Relaxed structures: Fm-3m Rb2O(111) on P63/mmc MoTe2(0001)

4 cells of Rb2O(111) on 7 of MoTe2(0001), with [1-10] along [5-4-10]; the film is strained by −1.1% and −1.1% in the plane and +1.8% along its normal. The learned potential PET-MAD placed the film on the substrate, for up to three pairs of terminations. DFT then relaxed up to 6 Å on each side of the interface, with the rest of the substrate held and the rest of the film rigid, and the same atoms of each slab alone.

The interface (28 Mo, 20 O, 40 Rb and 56 Te atoms), relaxed in r2SCAN+rVV10:
144
Lattice="-1.7729 9.2123 0 -7.0916 -6.1415 0 0 0 60.48" pbc="T T F"
Te -7.097 -2.047 7.037
Te -3.551 -2.047 7.037
Te -5.324 1.024 7.037
Te -1.778 1.024 7.037
Te -7.097 4.094 7.037
Te -3.551 4.094 7.037
Te -1.778 7.165 7.037
Mo -7.099 -4.094 8.826
Mo -5.326 -1.023 8.826
Mo -1.78 -1.023 8.826
Mo -7.099 2.048 8.826
Mo -3.553 2.048 8.826
Mo -5.326 5.119 8.826
Mo -1.78 5.119 8.826
Te -7.098 -2.047 10.62
Te -3.552 -2.047 10.62
Te -5.325 1.023 10.62
Te -1.779 1.023 10.62
Te -7.098 4.094 10.62
Te -3.552 4.094 10.62
Te -1.779 7.165 10.62
Te -7.092 -4.094 14.098
Te -5.319 -1.024 14.098
Te -1.773 -1.024 14.098
Te -7.092 2.047 14.098
Te -3.546 2.047 14.098
Te -5.319 5.118 14.098
Te -1.773 5.118 14.098
Mo -7.092 -2.047 15.893
Mo -3.546 -2.047 15.893
Mo -5.319 1.024 15.893
Mo -1.773 1.024 15.893
Mo -7.092 4.094 15.893
Mo -3.546 4.094 15.893
Mo -1.773 7.165 15.893
Te -7.092 -4.094 17.689
Te -5.319 -1.024 17.689
Te -1.773 -1.024 17.689
Te -7.092 2.047 17.689
Te -3.546 2.047 17.689
Te -5.319 5.118 17.689
Te -1.773 5.118 17.689
Te -7.092 -2.047 21.218
Te -3.546 -2.047 21.218
Te -5.319 1.024 21.218
Te -1.773 1.024 21.218
Te -7.092 4.094 21.218
Te -3.546 4.094 21.218
Te -1.773 7.165 21.218
Mo -7.092 -4.094 23.013
Mo -5.319 -1.024 23.013
Mo -1.773 -1.024 23.013
Mo -7.092 2.047 23.013
Mo -3.546 2.047 23.013
Mo -5.319 5.118 23.013
Mo -1.773 5.118 23.013
Te -7.092 -2.047 24.808
Te -3.546 -2.047 24.808
Te -5.319 1.024 24.808
Te -1.773 1.024 24.808
Te -7.092 4.094 24.808
Te -3.546 4.094 24.808
Te -1.773 7.165 24.808
Te -7.094 -4.056 28.286
Te -5.319 -0.999 28.285
Te -1.773 -0.993 28.28
Te -7.094 2.077 28.279
Te -3.541 2.079 28.279
Te -5.326 5.154 28.279
Te -1.764 5.153 28.283
Mo -7.09 -2.014 30.092
Mo -3.543 -2.014 30.082
Mo -5.318 1.048 30.071
Mo -1.767 1.048 30.078
Mo -7.1 4.124 30.076
Mo -3.545 4.136 30.068
Mo -1.778 7.198 30.078
Te -3.543 2.093 31.833
Te -7.095 -4.066 31.877
Te -5.306 -0.985 31.874
Te -1.771 -0.989 31.877
Te -7.083 2.069 31.852
Te -5.329 5.141 31.851
Te -1.785 5.158 31.868
Rb -7.123 -1.644 35.228
Rb -3.615 1.349 35.347
Rb -8.102 3.046 35.27
Rb -4.392 6.095 35.277
O -5.393 -3.678 36.53
O -1.81 -0.601 36.547
O -6.23 0.904 36.538
O -2.709 4.026 36.531
Rb -5.378 3.5 37.308
Rb -4.491 -1.167 37.4
Rb -0.954 1.993 37.388
Rb -1.774 6.563 37.379
Rb -5.37 -3.697 39.372
Rb -1.813 -0.601 39.36
Rb -6.232 0.946 39.364
Rb -2.73 4.017 39.363
O -4.479 -1.112 40.38
O -0.933 1.959 40.38
O -5.366 3.494 40.38
O -1.82 6.565 40.38
Rb -7.139 -1.624 41.365
Rb -3.593 1.447 41.365
Rb -8.025 2.982 41.365
Rb -4.479 6.053 41.365
Rb -4.479 -1.112 43.335
Rb -0.933 1.959 43.335
Rb -5.366 3.494 43.335
Rb -1.82 6.565 43.335
O -7.139 -1.624 44.32
O -3.593 1.447 44.32
O -8.025 2.982 44.32
O -4.479 6.053 44.32
Rb -5.366 -3.671 45.305
Rb -1.82 -0.6 45.305
Rb -6.252 0.935 45.305
Rb -2.706 4.006 45.305
Rb -7.139 -1.624 47.275
Rb -3.593 1.447 47.275
Rb -8.025 2.982 47.275
Rb -4.479 6.053 47.275
O -5.366 -3.671 48.26
O -1.82 -0.6 48.26
O -6.252 0.935 48.26
O -2.706 4.006 48.26
Rb -4.48 -1.112 49.262
Rb -0.934 1.959 49.262
Rb -5.366 3.494 49.262
Rb -1.82 6.565 49.262
Rb -5.364 -3.67 51.252
Rb -1.819 -0.6 51.252
Rb -6.251 0.936 51.252
Rb -2.705 4.006 51.252
O -4.486 -1.113 52.214
O -0.94 1.958 52.214
O -5.372 3.493 52.214
O -1.826 6.564 52.214
Rb -7.136 -1.629 53.404
Rb -3.591 1.442 53.404
Rb -8.023 2.977 53.404
Rb -4.477 6.048 53.404

The strained slab of Fm-3m Rb2O(111) alone (20 O and 40 Rb atoms), relaxed in r2SCAN+rVV10:
60
Lattice="-1.7729 9.2123 0 -7.0916 -6.1415 0 0 0 32" pbc="T T F"
Rb -7.14 -1.619 7.013
Rb -3.595 1.452 7.013
Rb -8.027 2.987 7.013
Rb -4.481 6.058 7.013
O -5.369 -3.666 8.126
O -1.823 -0.595 8.126
O -6.255 0.94 8.126
O -2.709 4.011 8.126
Rb -4.482 -1.106 9.097
Rb -0.936 1.965 9.097
Rb -5.368 3.5 9.097
Rb -1.823 6.571 9.097
Rb -5.368 -3.663 11.069
Rb -1.823 -0.592 11.069
Rb -6.255 0.943 11.069
Rb -2.709 4.014 11.069
O -4.482 -1.103 12.057
O -0.936 1.968 12.057
O -5.368 3.504 12.057
O -1.822 6.574 12.057
Rb -7.141 -1.614 13.042
Rb -3.595 1.456 13.042
Rb -8.027 2.992 13.042
Rb -4.482 6.063 13.042
Rb -4.482 -1.103 15.012
Rb -0.936 1.968 15.012
Rb -5.368 3.504 15.012
Rb -1.822 6.574 15.012
O -7.141 -1.614 15.997
O -3.595 1.456 15.997
O -8.027 2.992 15.997
O -4.482 6.063 15.997
Rb -5.368 -3.662 16.982
Rb -1.822 -0.591 16.982
Rb -6.255 0.945 16.982
Rb -2.709 4.015 16.982
Rb -7.141 -1.614 18.952
Rb -3.595 1.456 18.952
Rb -8.027 2.992 18.952
Rb -4.482 6.063 18.952
O -5.368 -3.662 19.937
O -1.822 -0.591 19.937
O -6.255 0.945 19.937
O -2.709 4.015 19.937
Rb -4.482 -1.103 20.939
Rb -0.936 1.968 20.939
Rb -5.369 3.503 20.939
Rb -1.823 6.574 20.939
Rb -5.367 -3.661 22.929
Rb -1.821 -0.59 22.929
Rb -6.253 0.945 22.929
Rb -2.708 4.016 22.929
O -4.488 -1.104 23.892
O -0.942 1.967 23.892
O -5.374 3.503 23.892
O -1.829 6.573 23.892
Rb -7.139 -1.62 25.081
Rb -3.593 1.451 25.081
Rb -8.025 2.987 25.081
Rb -4.479 6.057 25.081
